Relaxed structures from a DFT study of CC(C)CHCHCC adsorbed on Ru(10-15)

They can include metastable forms and reference structures, such as a clean host or a free molecule. Learned potentials proposed many of the starting structures, and made any amorphous part.

A slab (C7H2Ru80), relaxed in rev-vdW-DF2 with the first 40 atoms held:
89
Lattice="12.5651 0 0 -1.1695 10.7792 0 0 0 22.5" pbc="T T F"
Ru 6.883 0.747 6
Ru 6.591 3.442 6
Ru 6.299 6.136 6
Ru 6.006 8.831 6
Ru 0.308 0.034 6.134
Ru 0.016 2.728 6.134
Ru -0.276 5.423 6.134
Ru -0.569 8.118 6.134
Ru 4.544 1.856 6.804
Ru 4.252 4.551 6.804
Ru 3.96 7.246 6.804
Ru 3.667 9.941 6.804
Ru 10.535 1.143 6.937
Ru 10.242 3.838 6.937
Ru 9.95 6.533 6.937
Ru 9.657 9.227 6.937
Ru 2.498 0.271 7.607
Ru 2.205 2.966 7.607
Ru 1.913 5.661 7.607
Ru 1.621 8.355 7.607
Ru 8.196 2.252 7.741
Ru 7.903 4.947 7.741
Ru 7.611 7.642 7.741
Ru 7.318 10.337 7.741
Ru 0.159 1.381 8.411
Ru -0.134 4.075 8.411
Ru -0.426 6.77 8.411
Ru -0.718 9.465 8.411
Ru 6.149 0.667 8.544
Ru 5.857 3.362 8.544
Ru 5.564 6.057 8.544
Ru 5.272 8.752 8.544
Ru 10.385 2.49 9.214
Ru 10.092 5.185 9.214
Ru 9.8 7.88 9.214
Ru 9.508 10.574 9.214
Ru 3.81 1.777 9.348
Ru 3.518 4.471 9.348
Ru 3.225 7.166 9.348
Ru 2.933 9.861 9.348
Ru 8.341 0.908 10.005
Ru 8.052 3.6 10.016
Ru 7.772 6.305 10.003
Ru 7.463 8.982 9.983
Ru 1.779 0.196 10.142
Ru 1.448 2.896 10.09
Ru 1.18 5.572 10.129
Ru 0.899 8.259 10.123
Ru 5.986 2.022 10.817
Ru 5.706 4.711 10.8
Ru 5.422 7.396 10.796
Ru 5.126 10.104 10.798
Ru 11.963 1.324 10.924
Ru 11.694 4.002 10.935
Ru 11.387 6.7 10.927
Ru 11.08 9.376 10.931
Ru 3.957 0.42 11.617
Ru 3.649 3.11 11.624
Ru 3.049 8.504 11.648
Ru 9.321 5.107 11.742
Ru 3.343 5.823 11.65
Ru 9.058 7.794 11.747
Ru 8.698 10.468 11.746
Ru 9.596 2.413 11.764
Ru 1.015 6.869 12.331
Ru 0.808 9.612 12.328
Ru 1.261 4.229 12.438
Ru 7.556 0.83 12.479
Ru 1.499 1.384 12.454
Ru 7.304 3.524 12.462
Ru 7.018 6.238 12.465
Ru 6.678 8.912 12.464
Ru 11.898 0.075 13.126
Ru 11.736 2.696 13.098
Ru 11.591 5.382 13.081
Ru 4.741 7.35 13.234
Ru 11.3 8.022 13.168
Ru 4.458 10.016 13.233
Ru 5.303 1.89 13.339
C 2.5 2.84 13.339
Ru 5.001 4.768 13.294
C -0.445 9.678 13.967
C 1.501 0.078 14.182
C 3.35 2.549 14.491
C 4.553 3.347 14.471
C 2.246 0.442 15.345
C 3.115 1.508 15.456
H 1.01 10.539 16.2
H 3.724 1.571 16.363

A slab (C7H2Ru80), relaxed in rev-vdW-DF2 with the first 40 atoms held:
89
Lattice="12.5651 0 0 -1.1695 10.7792 0 0 0 22.5" pbc="T T F"
Ru 6.883 0.747 6
Ru 6.591 3.442 6
Ru 6.299 6.136 6
Ru 6.006 8.831 6
Ru 0.308 0.034 6.134
Ru 0.016 2.728 6.134
Ru -0.276 5.423 6.134
Ru -0.569 8.118 6.134
Ru 4.544 1.856 6.804
Ru 4.252 4.551 6.804
Ru 3.96 7.246 6.804
Ru 3.667 9.941 6.804
Ru 10.535 1.143 6.937
Ru 10.242 3.838 6.937
Ru 9.95 6.533 6.937
Ru 9.657 9.227 6.937
Ru 2.498 0.271 7.607
Ru 2.205 2.966 7.607
Ru 1.913 5.661 7.607
Ru 1.621 8.355 7.607
Ru 8.196 2.252 7.741
Ru 7.903 4.947 7.741
Ru 7.611 7.642 7.741
Ru 7.318 10.337 7.741
Ru 0.159 1.381 8.411
Ru -0.134 4.075 8.411
Ru -0.426 6.77 8.411
Ru -0.718 9.465 8.411
Ru 6.149 0.667 8.544
Ru 5.857 3.362 8.544
Ru 5.564 6.057 8.544
Ru 5.272 8.752 8.544
Ru 10.385 2.49 9.214
Ru 10.092 5.185 9.214
Ru 9.8 7.88 9.214
Ru 9.508 10.574 9.214
Ru 3.81 1.777 9.348
Ru 3.518 4.471 9.348
Ru 3.225 7.166 9.348
Ru 2.933 9.861 9.348
Ru 8.325 0.918 10.013
Ru 8.055 3.597 10.025
Ru 7.76 6.295 10.025
Ru 7.463 8.982 10.031
Ru 1.767 0.198 10.113
Ru 1.477 2.89 10.121
Ru 1.182 5.581 10.117
Ru 0.893 8.269 10.115
Ru 5.98 2.036 10.762
Ru 5.713 4.707 10.8
Ru 5.403 7.386 10.768
Ru 5.129 10.094 10.817
Ru 11.985 1.289 10.94
Ru 11.39 6.685 10.924
Ru 11.111 9.396 10.94
Ru 11.689 3.992 10.957
Ru 3.929 0.445 11.617
Ru 3.633 3.111 11.64
Ru 3.343 5.83 11.641
Ru 3.047 8.495 11.626
Ru 8.782 10.502 11.733
Ru 9.638 2.407 11.842
Ru 9.327 5.105 11.817
Ru 9.023 7.802 11.794
Ru 1.588 1.56 12.346
Ru 1.383 4.248 12.324
Ru 0.995 6.897 12.341
Ru 0.763 9.633 12.32
Ru 7.228 3.49 12.48
Ru 6.912 6.212 12.485
Ru 7.478 0.812 12.569
Ru 6.624 8.903 12.598
Ru 11.914 2.678 13.133
Ru 11.609 5.316 13.124
Ru 11.413 8.082 13.116
Ru 11.127 10.703 13.132
Ru 5.294 1.936 13.23
Ru 4.997 4.627 13.227
Ru 4.705 7.338 13.232
Ru 4.325 10.014 13.241
C 10.477 1.305 13.446
C 9.855 6.36 13.423
C 7.57 10.383 13.53
C 9.429 7.626 13.83
C 10.019 0.037 14.017
C 9.936 8.561 14.787
C 9.83 10.014 14.769
H 10.255 10.515 15.648
H 10.378 8.133 15.695

A slab (C7H2Ru80), relaxed in rev-vdW-DF2 with the first 40 atoms held:
89
Lattice="12.5651 0 0 -1.1695 10.7792 0 0 0 22.5" pbc="T T F"
Ru 6.883 0.747 6
Ru 6.591 3.442 6
Ru 6.299 6.136 6
Ru 6.006 8.831 6
Ru 0.308 0.034 6.134
Ru 0.016 2.728 6.134
Ru -0.276 5.423 6.134
Ru -0.569 8.118 6.134
Ru 4.544 1.856 6.804
Ru 4.252 4.551 6.804
Ru 3.96 7.246 6.804
Ru 3.667 9.941 6.804
Ru 10.535 1.143 6.937
Ru 10.242 3.838 6.937
Ru 9.95 6.533 6.937
Ru 9.657 9.227 6.937
Ru 2.498 0.271 7.607
Ru 2.205 2.966 7.607
Ru 1.913 5.661 7.607
Ru 1.621 8.355 7.607
Ru 8.196 2.252 7.741
Ru 7.903 4.947 7.741
Ru 7.611 7.642 7.741
Ru 7.318 10.337 7.741
Ru 0.159 1.381 8.411
Ru -0.134 4.075 8.411
Ru -0.426 6.77 8.411
Ru -0.718 9.465 8.411
Ru 6.149 0.667 8.544
Ru 5.857 3.362 8.544
Ru 5.564 6.057 8.544
Ru 5.272 8.752 8.544
Ru 10.385 2.49 9.214
Ru 10.092 5.185 9.214
Ru 9.8 7.88 9.214
Ru 9.508 10.574 9.214
Ru 3.81 1.777 9.348
Ru 3.518 4.471 9.348
Ru 3.225 7.166 9.348
Ru 2.933 9.861 9.348
Ru 8.325 0.91 10.008
Ru 8.057 3.609 10.03
Ru 7.744 6.277 10.012
Ru 7.454 8.993 10.032
Ru 1.768 0.196 10.11
Ru 1.473 2.875 10.113
Ru 1.187 5.577 10.118
Ru 0.895 8.266 10.113
Ru 6.008 2.016 10.803
Ru 5.687 4.694 10.761
Ru 5.42 7.401 10.813
Ru 5.102 10.127 10.771
Ru 11.986 1.315 10.948
Ru 11.406 6.702 10.933
Ru 11.113 9.386 10.948
Ru 11.673 4.003 10.964
Ru 3.932 0.431 11.637
Ru 3.634 3.12 11.642
Ru 3.339 5.812 11.627
Ru 3.057 8.517 11.622
Ru 9.078 7.786 11.732
Ru 8.751 10.453 11.727
Ru 9.648 2.433 11.788
Ru 9.342 5.109 11.86
Ru 1.588 1.537 12.344
Ru 1.34 4.197 12.323
Ru 1.026 6.907 12.339
Ru 0.769 9.615 12.322
Ru 7.209 3.564 12.483
Ru 7.516 0.814 12.585
Ru 6.906 6.21 12.571
Ru 6.615 8.885 12.591
Ru 11.954 2.706 13.118
Ru 11.619 5.353 13.135
Ru 11.416 8.101 13.124
Ru 11.112 10.722 13.132
Ru 5.297 1.951 13.238
Ru 4.992 4.641 13.226
Ru 4.626 7.318 13.247
Ru 4.416 10.021 13.23
C 9.43 1.032 13.281
C 9.927 6.393 13.46
C 7.869 7.672 13.535
C 10.236 0.01 13.774
C 9.215 7.545 14.02
C 9.998 8.577 14.738
C 9.704 10.014 14.774
H 10.527 8.209 15.626
H 9.919 10.517 15.727

A slab (C7H2Ru80), relaxed in rev-vdW-DF2 with the first 40 atoms held:
89
Lattice="12.5651 0 0 -1.1695 10.7792 0 0 0 22.5" pbc="T T F"
Ru 6.883 0.747 6
Ru 6.591 3.442 6
Ru 6.299 6.136 6
Ru 6.006 8.831 6
Ru 0.308 0.034 6.134
Ru 0.016 2.728 6.134
Ru -0.276 5.423 6.134
Ru -0.569 8.118 6.134
Ru 4.544 1.856 6.804
Ru 4.252 4.551 6.804
Ru 3.96 7.246 6.804
Ru 3.667 9.941 6.804
Ru 10.535 1.143 6.937
Ru 10.242 3.838 6.937
Ru 9.95 6.533 6.937
Ru 9.657 9.227 6.937
Ru 2.498 0.271 7.607
Ru 2.205 2.966 7.607
Ru 1.913 5.661 7.607
Ru 1.621 8.355 7.607
Ru 8.196 2.252 7.741
Ru 7.903 4.947 7.741
Ru 7.611 7.642 7.741
Ru 7.318 10.337 7.741
Ru 0.159 1.381 8.411
Ru -0.134 4.075 8.411
Ru -0.426 6.77 8.411
Ru -0.718 9.465 8.411
Ru 6.149 0.667 8.544
Ru 5.857 3.362 8.544
Ru 5.564 6.057 8.544
Ru 5.272 8.752 8.544
Ru 10.385 2.49 9.214
Ru 10.092 5.185 9.214
Ru 9.8 7.88 9.214
Ru 9.508 10.574 9.214
Ru 3.81 1.777 9.348
Ru 3.518 4.471 9.348
Ru 3.225 7.166 9.348
Ru 2.933 9.861 9.348
Ru 8.333 0.911 9.997
Ru 8.053 3.591 10.02
Ru 7.767 6.294 10.008
Ru 7.471 8.992 10.03
Ru 1.764 0.19 10.114
Ru 1.462 2.89 10.107
Ru 1.186 5.588 10.113
Ru 0.889 8.278 10.111
Ru 5.994 2.029 10.789
Ru 5.705 4.717 10.792
Ru 5.417 7.4 10.793
Ru 5.121 10.095 10.793
Ru 11.679 3.984 10.949
Ru 11.384 6.682 10.945
Ru 11.097 9.38 10.929
Ru 11.991 1.297 10.961
Ru 3.916 0.419 11.611
Ru 3.598 3.152 11.605
Ru 3.353 5.816 11.643
Ru 3.034 8.498 11.628
Ru 9.339 5.087 11.742
Ru 9.053 7.792 11.744
Ru 8.784 10.441 11.747
Ru 9.659 2.451 11.793
Ru 1.629 1.544 12.308
Ru 1.34 4.288 12.325
Ru 0.98 6.932 12.327
Ru 0.731 9.609 12.327
Ru 7.236 3.562 12.474
Ru 6.971 6.205 12.467
Ru 6.679 8.836 12.479
Ru 7.5 0.793 12.632
Ru 11.611 5.347 13.096
Ru 11.317 8.042 13.089
C 9.368 1.014 13.183
Ru 5.207 1.988 13.248
Ru 11.997 2.668 13.156
Ru 5.014 4.632 13.228
Ru 4.727 7.292 13.226
Ru 11.102 10.733 13.175
Ru 4.439 9.952 13.27
C 11.349 1.287 14.33
C 10.08 0.654 14.382
C 6.245 0.868 14.446
C 6.037 10.719 14.615
C 8.372 10.597 15.421
C 7.052 10.249 15.509
H 9.066 10.245 16.187
H 6.727 9.603 16.33

A slab (C7H2Ru80), relaxed in rev-vdW-DF2 with the first 40 atoms held:
89
Lattice="12.5651 0 0 -1.1695 10.7792 0 0 0 22.5" pbc="T T F"
Ru 6.883 0.747 6
Ru 6.591 3.442 6
Ru 6.299 6.136 6
Ru 6.006 8.831 6
Ru 0.308 0.034 6.134
Ru 0.016 2.728 6.134
Ru -0.276 5.423 6.134
Ru -0.569 8.118 6.134
Ru 4.544 1.856 6.804
Ru 4.252 4.551 6.804
Ru 3.96 7.246 6.804
Ru 3.667 9.941 6.804
Ru 10.535 1.143 6.937
Ru 10.242 3.838 6.937
Ru 9.95 6.533 6.937
Ru 9.657 9.227 6.937
Ru 2.498 0.271 7.607
Ru 2.205 2.966 7.607
Ru 1.913 5.661 7.607
Ru 1.621 8.355 7.607
Ru 8.196 2.252 7.741
Ru 7.903 4.947 7.741
Ru 7.611 7.642 7.741
Ru 7.318 10.337 7.741
Ru 0.159 1.381 8.411
Ru -0.134 4.075 8.411
Ru -0.426 6.77 8.411
Ru -0.718 9.465 8.411
Ru 6.149 0.667 8.544
Ru 5.857 3.362 8.544
Ru 5.564 6.057 8.544
Ru 5.272 8.752 8.544
Ru 10.385 2.49 9.214
Ru 10.092 5.185 9.214
Ru 9.8 7.88 9.214
Ru 9.508 10.574 9.214
Ru 3.81 1.777 9.348
Ru 3.518 4.471 9.348
Ru 3.225 7.166 9.348
Ru 2.933 9.861 9.348
Ru 8.331 0.909 10.032
Ru 8.032 3.605 10.008
Ru 7.764 6.303 10.03
Ru 7.451 8.972 10.012
Ru 1.773 0.181 10.113
Ru 1.476 2.891 10.11
Ru 1.18 5.57 10.113
Ru 0.894 8.271 10.118
Ru 5.979 2.043 10.771
Ru 5.716 4.711 10.803
Ru 5.395 7.388 10.761
Ru 5.127 10.096 10.813
Ru 11.989 1.302 10.948
Ru 11.693 4.009 10.948
Ru 11.113 9.397 10.933
Ru 11.381 6.697 10.964
Ru 3.934 0.432 11.622
Ru 3.639 3.125 11.637
Ru 3.342 5.815 11.642
Ru 3.046 8.507 11.627
Ru 9.627 2.369 11.727
Ru 8.785 10.48 11.732
Ru 9.355 5.127 11.788
Ru 9.05 7.804 11.86
Ru 1.646 1.53 12.322
Ru 1.296 4.232 12.344
Ru 1.048 6.892 12.323
Ru 0.733 9.602 12.34
Ru 6.917 6.259 12.483
Ru 7.493 0.8 12.591
Ru 7.224 3.509 12.586
Ru 6.613 8.905 12.571
Ru 12.293 0.016 13.124
Ru 11.989 2.638 13.132
Ru 11.661 5.4 13.118
Ru 11.327 8.048 13.135
Ru 5.293 1.936 13.23
Ru 5.005 4.646 13.238
Ru 4.7 7.336 13.226
Ru 4.333 10.013 13.247
C 9.137 3.727 13.281
C 9.635 9.088 13.458
C 7.577 10.367 13.536
C 9.945 2.706 13.775
C 8.923 10.241 14.02
C 10.875 0.493 14.738
C 10.581 1.93 14.775
H 11.404 0.124 15.626
H 10.796 2.432 15.727
